Relaxed crystal structures

RhH (Fm-3m), relaxed in PBE:
{"group": "Fm-3m", "cell": {"a": 4.042}, "sites": [["Rh", "4a", 0, 0, 0], ["H", "4b", 0.5, 0.5, 0.5]]}

RhH (Fm-3m), no spin, relaxed in PBE:
{"group": "Fm-3m", "cell": {"a": 4.039}, "sites": [["Rh", "4a", 0, 0, 0], ["H", "4b", 0.5, 0.5, 0.5]]}

CrH (P63/mmc), relaxed in PBE:
{"group": "P6_3/mmc", "cell": {"a": 2.673, "c": 4.344}, "sites": [["Cr", "2c", "1/3", "2/3", 0.25], ["H", "2a", 0, 0, 0]]}

MoH (P63/mmc), relaxed in PBE:
{"group": "P6_3/mmc", "cell": {"a": 2.926, "c": 4.757}, "sites": [["Mo", "2c", "1/3", "2/3", 0.25], ["H", "2a", 0, 0, 0]]}

Re2H (P-3m1), relaxed in PBE:
{"group": "P-3m1", "cell": {"a": 2.852, "c": 4.489}, "sites": [["Re", "2d", "1/3", "2/3", 0.2629], ["H", "1a", 0, 0, 0]]}

Mn2H (P-3m1), relaxed in PBE:
{"group": "P-3m1", "cell": {"a": 2.562, "c": 4.08}, "sites": [["Mn", "2d", "1/3", "2/3", 0.2685], ["H", "1a", 0, 0, 0]]}

ReMn3H2 (P-3m1), relaxed in PBE:
{"group": "P-3m1", "cell": {"a": 5.28, "c": 4.221}, "sites": [["Re", "2d", "1/3", "2/3", 0.2819], ["Mn", "6i", 0.836, 0.164, 0.2603], ["H", "1a", 0, 0, 0], ["H", "3e", 0.5, 0, 0]]}

ReMn3H2 (P-3m1), no spin, relaxed in PBE:
{"group": "P-3m1", "cell": {"a": 5.28, "c": 4.221}, "sites": [["Re", "2d", "1/3", "2/3", 0.2819], ["Mn", "6i", 0.836, 0.164, 0.2603], ["H", "1a", 0, 0, 0], ["H", "3e", 0.5, 0, 0]]}

CrReMn2H2 (C2/m), relaxed in PBE:
{"group": "C2/m", "cell": {"a": 9.197, "b": 5.307, "c": 4.28, "beta": 90.18}, "sites": [["Re", "4i", 0.3342, 0, 0.2792], ["Cr", "4i", 0.8369, 0, 0.2697], ["Mn", "8j", 0.0831, 0.247, 0.2626], ["H", "2a", 0, 0, 0], ["H", "2b", 0, 0.5, 0], ["H", "4e", 0.25, 0.25, 0]]}

Cr3OsH2 (P-6m2), relaxed in PBE:
{"group": "P-6m2", "cell": {"a": 2.675, "c": 8.616}, "sites": [["Os", "1c", "1/3", "2/3", 0], ["Cr", "1d", "1/3", "2/3", 0.5], ["Cr", "2i", "2/3", "1/3", 0.2445], ["H", "2g", 0, 0, 0.3677]]}

ReMn5H3 (P31m), relaxed in PBE:
{"group": "P31m", "cell": {"a": 4.544, "c": 4.186}, "sites": [["Re", "1a", 0, 0, 0.283], ["Mn", "2b", "1/3", "2/3", 0.2809], ["Mn", "3c", 0.3392, 0, 0.749], ["H", "3c", 0.6569, 0, -0.0015]]}

RuH (Fm-3m), relaxed in PBE:
{"group": "Fm-3m", "cell": {"a": 3.996}, "sites": [["Ru", "4a", 0, 0, 0], ["H", "4b", 0.5, 0.5, 0.5]]}

Mo2Ru6H3 (P-3m1), relaxed in PBE:
{"group": "P-3m1", "cell": {"a": 5.575, "c": 4.443}, "sites": [["Mo", "2d", "1/3", "2/3", 0.2751], ["Ru", "6i", 0.8371, 0.1629, 0.2551], ["H", "3e", 0.5, 0, 0]]}

Ru8H3 (P-3m1), no spin, relaxed in PBE:
{"group": "P-3m1", "cell": {"a": 5.544, "c": 4.384}, "sites": [["Ru", "2d", "1/3", "2/3", 0.2611], ["Ru", "6i", 0.837, 0.163, 0.2568], ["H", "3e", 0.5, 0, 0]]}

MoRu5H2 (Cm), relaxed in PBE:
{"group": "Cm", "cell": {"a": 4.819, "b": 8.387, "c": 4.385, "beta": 90.25}, "sites": [["Mo", "2a", 0, 0, 0.27], ["Ru", "4b", 0.0084, 0.3356, 0.266], ["Ru", "2a", 0.3473, 0, 0.7504], ["Ru", "4b", 0.8387, 0.1648, 0.7529], ["H", "4b", 0.6759, 0.3329, 0.0053]]}
